Relaxed crystal structures

BaCaSn (Pnma), relaxed in optB86b-vdW:
{"group": "Pnma", "cell": {"a": 8.781, "b": 5.266, "c": 9.572}, "sites": [["Ba", "4c", 0.0203, 0.25, 0.1821], ["Ca", "4c", 0.145, 0.25, 0.5728], ["Sn", "4c", 0.2759, 0.25, 0.8924]]}

LiSrSb (Pnma), relaxed in optB86b-vdW:
{"group": "Pnma", "cell": {"a": 7.994, "b": 4.807, "c": 8.406}, "sites": [["Li", "4c", 0.1594, 0.25, 0.076], ["Sr", "4c", 0.0031, 0.25, 0.7075], ["Sb", "4c", 0.2773, 0.25, 0.4067]]}

SrCaPb (Pnma), relaxed in optB86b-vdW:
{"group": "Pnma", "cell": {"a": 8.403, "b": 5.187, "c": 9.595}, "sites": [["Sr", "4c", 0.0206, 0.25, 0.1839], ["Ca", "4c", 0.1507, 0.25, 0.5712], ["Pb", "4c", 0.264, 0.25, 0.8919]]}

Cs2Te (Pnma), relaxed in optB86b-vdW:
{"group": "Pnma", "cell": {"a": 8.475, "b": 5.997, "c": 11.49}, "sites": [["Cs", "4c", 0.0303, 0.25, 0.1963], ["Cs", "4c", 0.1808, 0.25, 0.5741], ["Te", "4c", 0.2335, 0.25, 0.8947]]}

Sr2Ge (Pnma), relaxed in optB86b-vdW:
{"group": "Pnma", "cell": {"a": 8.039, "b": 5.132, "c": 9.542}, "sites": [["Sr", "4c", 0.0186, 0.25, 0.1761], ["Sr", "4c", 0.1525, 0.25, 0.5781], ["Ge", "4c", 0.2523, 0.25, 0.8979]]}

SrCaSi (Pnma), relaxed in optB86b-vdW:
{"group": "Pnma", "cell": {"a": 7.995, "b": 4.902, "c": 9.021}, "sites": [["Sr", "4c", 0.0213, 0.25, 0.1805], ["Ca", "4c", 0.149, 0.25, 0.5743], ["Si", "4c", 0.2676, 0.25, 0.8948]]}

LiCaAs (Pnma), relaxed in optB86b-vdW:
{"group": "Pnma", "cell": {"a": 7.185, "b": 4.284, "c": 7.862}, "sites": [["Li", "4c", 0.1478, 0.25, 0.0684], ["Ca", "4c", 0.0151, 0.25, 0.6965], ["As", "4c", 0.268, 0.25, 0.3963]]}

LiCaN (Pnma), relaxed in optB86b-vdW:
{"group": "Pnma", "cell": {"a": 8.432, "b": 3.638, "c": 5.499}, "sites": [["Li", "4c", 0.0487, 0.25, 0.0739], ["Ca", "4c", 0.1561, 0.25, 0.5269], ["N", "4c", 0.4071, 0.25, 0.7404]]}

BaH2 (Pnma), relaxed in optB86b-vdW:
{"group": "Pnma", "cell": {"a": 6.725, "b": 4.116, "c": 7.805}, "sites": [["Ba", "4c", 0.2401, 0.25, 0.1131], ["H", "4c", 0.3537, 0.25, 0.4288], ["H", "4c", 0.4721, 0.25, 0.8179]]}

PbBrCl (Pnma), relaxed in optB86b-vdW:
{"group": "Pnma", "cell": {"a": 7.769, "b": 4.576, "c": 9.21}, "sites": [["Pb", "4c", 0.2476, 0.25, 0.106], ["Br", "4c", 0.4722, 0.25, 0.8314], ["Cl", "4c", 0.3582, 0.25, 0.431]]}

SrH2 (Pnma), relaxed in optB86b-vdW:
{"group": "Pnma", "cell": {"a": 6.299, "b": 3.825, "c": 7.265}, "sites": [["Sr", "4c", 0.2398, 0.25, 0.1117], ["H", "4c", 0.3543, 0.25, 0.4279], ["H", "4c", 0.4731, 0.25, 0.8208]]}
